Relaxed structures: Pnma Ni2Ge(001) on Fm-3m MgO(100)

4 cells of Ni2Ge(001) on 9 of MgO(100), with [110] along [01-3]; the film is strained by +4.9% and −1.9% in the plane and −1.0% along its normal. The learned potential PET-MAD placed the film on the substrate, for up to three pairs of terminations. DFT then relaxed up to 6 Å on each side of the interface, with the rest of the substrate held and the rest of the film rigid, and the same atoms of each slab alone.

The interface (32 Ge, 81 Mg, 64 Ni and 81 O atoms), relaxed in r2SCAN+rVV10:
258
Lattice="2.9591 5.9181 0 -11.8363 2.9591 0 0 0 46.08" pbc="T T F"
O -4.441 1.479 6.777
O -1.482 1.479 6.777
Mg -8.88 2.959 6.793
Mg -5.921 2.959 6.793
Mg -2.962 2.959 6.793
Mg -0.003 2.959 6.793
O -10.359 4.438 6.777
O -7.4 4.438 6.777
O -4.441 4.438 6.777
O -1.482 4.438 6.777
O 1.477 4.438 6.777
Mg -8.88 5.918 6.793
Mg -5.921 5.918 6.793
Mg -2.962 5.918 6.793
Mg -0.003 5.918 6.793
Mg 2.956 5.918 6.793
O -7.4 7.397 6.777
O -4.441 7.397 6.777
Mg -4.441 1.479 8.881
Mg -1.482 1.479 8.881
O -8.88 2.958 8.9
O -5.921 2.958 8.9
O -2.962 2.958 8.9
O -0.003 2.958 8.9
Mg -10.359 4.439 8.881
Mg -7.4 4.439 8.881
Mg -4.441 4.439 8.881
Mg -1.482 4.439 8.881
Mg 1.477 4.439 8.881
O -8.88 5.918 8.9
O -5.921 5.918 8.9
O -2.962 5.918 8.9
O -0.003 5.918 8.9
O 2.956 5.918 8.9
Mg -7.4 7.397 8.881
Mg -4.441 7.397 8.881
O -4.44 1.479 10.993
O -1.481 1.479 10.993
Mg -8.879 2.959 10.975
Mg -5.92 2.959 10.975
Mg -2.961 2.959 10.975
Mg -0.002 2.959 10.975
O -10.359 4.438 10.993
O -7.4 4.438 10.993
O -4.44 4.438 10.993
O -1.481 4.438 10.993
O 1.478 4.438 10.993
Mg -8.879 5.918 10.975
Mg -5.92 5.918 10.975
Mg -2.961 5.918 10.975
Mg -0.002 5.918 10.975
Mg 2.957 5.918 10.975
O -7.4 7.397 10.993
O -4.44 7.397 10.993
O 0 0 13.075
Mg -4.439 1.48 13.075
Mg -1.48 1.479 13.075
O -8.877 2.959 13.075
O -5.918 2.959 13.075
O -2.959 2.959 13.075
O 0 2.959 13.075
Mg -10.357 4.439 13.075
Mg -7.398 4.439 13.075
Mg -4.439 4.439 13.075
Mg -1.479 4.439 13.075
Mg 1.48 4.439 13.075
O -8.877 5.918 13.075
O -5.918 5.918 13.075
O -2.959 5.918 13.075
O 0 5.918 13.075
Mg -7.398 7.398 13.075
Mg -4.439 7.398 13.075
Mg 0 0 15.168
O -4.439 1.48 15.168
O -1.48 1.479 15.168
Mg -8.877 2.959 15.168
Mg -5.918 2.959 15.168
Mg -2.959 2.959 15.168
Mg 0 2.959 15.168
O -10.357 4.439 15.168
O -7.398 4.439 15.168
O -4.439 4.439 15.168
O -1.479 4.439 15.168
O 1.48 4.439 15.168
Mg -8.877 5.918 15.168
Mg -5.918 5.918 15.168
Mg -2.959 5.918 15.168
Mg 0 5.918 15.168
O -7.398 7.398 15.168
O -4.439 7.398 15.168
O 0 0 17.26
Mg -4.439 1.48 17.26
Mg -1.48 1.479 17.26
O -8.877 2.959 17.26
O -5.918 2.959 17.26
O -2.959 2.959 17.26
O 0 2.959 17.26
Mg -10.357 4.439 17.26
Mg -7.398 4.439 17.26
Mg -4.439 4.439 17.26
Mg -1.479 4.439 17.26
Mg 1.48 4.439 17.26
O -8.877 5.918 17.26
O -5.918 5.918 17.26
O -2.959 5.918 17.26
O 0 5.918 17.26
Mg -7.398 7.398 17.26
Mg -4.439 7.398 17.26
O -7.392 4.432 19.35
O -7.402 7.399 19.349
Mg -0.003 0.001 19.368
O -4.429 1.469 19.379
O -1.493 1.485 19.378
Mg -2.966 2.949 19.362
Mg -8.876 2.957 19.36
Mg -5.916 2.954 19.371
Mg 0.001 2.954 19.358
O -10.371 4.447 19.356
O -4.42 4.425 19.37
O -1.481 4.435 19.354
O 1.461 4.446 19.367
Mg -8.877 5.918 19.362
Mg -5.916 5.912 19.364
Mg -2.963 5.916 19.361
Mg 0.004 5.923 19.36
O -4.424 7.384 19.36
O -8.876 2.957 21.418
Mg -1.482 4.431 21.383
O -8.891 5.921 21.427
O -5.905 5.902 21.432
O -0.023 0.021 21.454
Mg -4.445 1.466 21.502
Mg -1.479 1.483 21.506
O -5.897 2.931 21.464
O -2.934 2.955 21.544
O -0.042 2.986 21.506
Mg -10.35 4.438 21.46
Mg -7.394 4.437 21.455
Mg -4.439 4.428 21.496
Mg 1.48 4.44 21.479
O -2.918 5.877 21.512
O -0.031 5.909 21.535
Mg -7.397 7.391 21.451
Mg -4.446 7.385 21.468
Mg -8.88 2.96 23.527
O -10.342 4.433 23.513
O -7.392 4.441 23.5
O 1.454 4.44 23.53
O -7.409 7.388 23.481
O -4.454 7.388 23.512
Mg 0.096 2.895 23.635
Mg -5.983 2.958 23.589
O -4.412 4.425 23.558
Mg -8.842 5.902 23.562
Mg -5.949 5.928 23.585
Mg -8.826 8.858 23.575
O -4.455 1.423 23.692
O -1.468 1.506 23.678
Mg -3.037 2.907 23.698
Mg 0.054 5.943 23.669
Mg -3.041 5.964 23.655
O -1.468 4.441 24.126
Ge -1.407 3.994 26.012
Ge 2.153 4.811 26.143
Ge -8.946 2.764 26.243
Ge -5.188 3.935 26.172
Ni -1.154 1.597 26.27
Ni -4.827 1.577 26.36
Ni -9.295 5.425 26.573
Ni -5.549 6.338 26.628
Ni -3.186 3.292 27.207
Ni 0.466 3.652 27.228
Ni -6.876 2.601 27.302
Ni -7.701 7.485 27.337
Ge -11.074 4.307 27.547
Ge -3.467 6.174 27.489
Ge -2.932 0.966 27.572
Ge -7.294 5.178 27.606
Ni -1.475 5.141 28.082
Ni 2.051 5.77 28.3
Ni -8.949 3.642 28.419
Ni -5.148 4.516 28.457
Ni -4.838 1.869 28.925
Ni -1.229 2.455 28.91
Ni -9.332 6.216 28.973
Ni -5.612 7.032 29.011
Ge 0.41 4.187 29.525
Ge -6.943 2.771 29.617
Ge -3.222 3.563 29.567
Ge -7.72 7.941 29.613
Ni -10.954 4.395 29.913
Ni -3.472 5.935 29.862
Ni 0.145 6.536 29.9
Ni -7.217 5.14 29.952
Ni -5.198 3.689 30.846
Ni -1.498 4.497 30.797
Ni 2.149 5.178 30.823
Ni -8.926 2.987 30.854
Ge -1.066 1.591 31.17
Ge -9.188 5.309 31.181
Ge -5.444 6.029 31.174
Ge -1.773 6.823 31.175
Ni -6.823 1.839 31.836
Ni -3.124 2.578 31.836
Ni 0.575 3.318 31.836
Ni -7.563 7.017 31.836
Ni -10.892 3.688 32.471
Ni -7.193 4.428 32.471
Ni -3.494 5.168 32.471
Ni 0.205 5.907 32.471
Ge -8.812 2.727 33.13
Ge -5.113 3.467 33.13
Ge -1.414 4.207 33.13
Ge 2.284 4.946 33.13
Ni -1.136 1.872 33.489
Ni -9.274 5.571 33.489
Ni -5.575 6.31 33.489
Ni -1.876 7.05 33.489
Ni -6.854 2.514 34.365
Ni -3.155 3.254 34.365
Ni 0.543 3.994 34.365
Ni -7.594 7.692 34.365
Ge -2.876 0.92 34.722
Ge 0.822 1.66 34.722
Ge -7.315 5.359 34.722
Ge -3.616 6.099 34.722
Ni -8.934 3.628 35.41
Ni -5.235 4.367 35.41
Ni -1.536 5.107 35.41
Ni 2.163 5.847 35.41
Ni -4.869 1.754 36.025
Ni -1.171 2.494 36.025
Ni -9.308 6.192 36.025
Ni -5.609 6.932 36.025
Ge -6.946 2.772 36.661
Ge -3.248 3.512 36.661
Ge 0.451 4.252 36.661
Ge -7.686 7.951 36.661
Ni -10.922 4.346 36.993
Ni -7.223 5.086 36.993
Ni -3.524 5.826 36.993
Ni 0.175 6.566 36.993
Ni -8.892 2.892 37.969
Ni -5.193 3.631 37.969
Ni -1.494 4.371 37.969
Ni 2.204 5.111 37.969
Ge -1.064 1.527 38.553
Ge -9.202 5.226 38.553
Ge -5.503 5.965 38.553
Ge -1.804 6.705 38.553
Ni -6.843 1.762 38.723
Ni -3.145 2.502 38.723
Ni 0.554 3.242 38.723
Ni -7.583 6.94 38.723
Ni -10.882 3.476 39.19
Ni -7.183 4.216 39.19
Ni -3.484 4.956 39.19
Ni 0.215 5.696 39.19

The strained slab of Pnma Ni2Ge(001) alone (32 Ge and 64 Ni atoms), relaxed in r2SCAN+rVV10:
96
Lattice="2.9591 5.9181 0 -11.8363 2.9591 0 0 0 26.88" pbc="T T F"
Ge -8.911 2.484 6.846
Ge -5.212 3.473 6.875
Ge -1.555 4.199 6.876
Ge 2.219 5.116 6.862
Ni -1.14 1.817 7.331
Ni -5.608 6.078 7.314
Ni -9.32 5.753 7.361
Ni -1.896 7.024 7.354
Ni -6.936 2.315 8.058
Ni -3.228 3.034 8.089
Ni 0.457 3.96 8.061
Ni -7.658 7.449 8.1
Ge -10.993 4.56 8.392
Ge -7.374 5.074 8.357
Ge -3.623 5.896 8.386
Ge 0.097 6.592 8.356
Ni -9.006 3.496 9.037
Ni -1.572 5.035 9.147
Ni -5.248 4.257 9.152
Ni 2.209 5.816 9.158
Ni -5.614 6.875 9.748
Ni -4.898 1.71 9.784
Ni -1.155 2.49 9.769
Ni -9.345 6.168 9.81
Ge -6.972 2.68 10.369
Ge -3.264 3.402 10.394
Ge 0.436 4.206 10.397
Ge -7.689 7.849 10.392
Ni -10.923 4.283 10.732
Ni -7.24 5.038 10.719
Ni -3.536 5.762 10.74
Ni 0.174 6.564 10.721
Ni -8.91 2.896 11.632
Ni -5.233 3.633 11.644
Ni -1.526 4.37 11.648
Ni 2.181 5.137 11.648
Ge -1.04 1.543 11.987
Ge -9.188 5.217 11.998
Ge -5.492 5.965 11.984
Ge -1.788 6.7 11.99
Ni -6.831 1.761 12.649
Ni -3.132 2.501 12.649
Ni 0.567 3.241 12.649
Ni -7.57 6.94 12.649
Ni -10.899 3.611 13.284
Ni -7.2 4.351 13.284
Ni -3.502 5.09 13.284
Ni 0.197 5.83 13.284
Ge -8.82 2.65 13.944
Ge -5.121 3.389 13.944
Ge -1.422 4.129 13.944
Ge 2.277 4.869 13.944
Ni -1.144 1.794 14.302
Ni -9.281 5.493 14.302
Ni -5.583 6.233 14.302
Ni -1.884 6.973 14.302
Ni -6.862 2.437 15.178
Ni -3.163 3.176 15.178
Ni 0.536 3.916 15.178
Ni -7.602 7.615 15.178
Ge -2.884 0.843 15.535
Ge -11.022 4.542 15.535
Ge -7.323 5.281 15.535
Ge -3.624 6.021 15.535
Ni -8.941 3.55 16.224
Ni -5.243 4.29 16.224
Ni -1.544 5.03 16.224
Ni 2.155 5.769 16.224
Ni -4.877 1.677 16.838
Ni -1.178 2.416 16.838
Ni -9.316 6.115 16.838
Ni -5.617 6.855 16.838
Ge -6.954 2.695 17.474
Ge -3.255 3.435 17.474
Ge 0.444 4.175 17.474
Ge -7.694 7.873 17.474
Ni -10.929 4.269 17.807
Ni -7.23 5.009 17.807
Ni -3.532 5.748 17.807
Ni 0.167 6.488 17.807
Ni -8.9 2.814 18.783
Ni -5.201 3.554 18.783
Ni -1.502 4.294 18.783
Ni 2.197 5.034 18.783
Ge -1.072 1.449 19.366
Ge -9.209 5.148 19.366
Ge -5.511 5.888 19.366
Ge -1.812 6.628 19.366
Ni -3.152 2.425 19.536
Ni 0.547 3.164 19.536
Ni -7.591 6.863 19.536
Ni -3.892 7.603 19.536
Ni -10.889 3.399 20.003
Ni -7.191 4.139 20.003
Ni -3.492 4.878 20.003
Ni 0.207 5.618 20.003
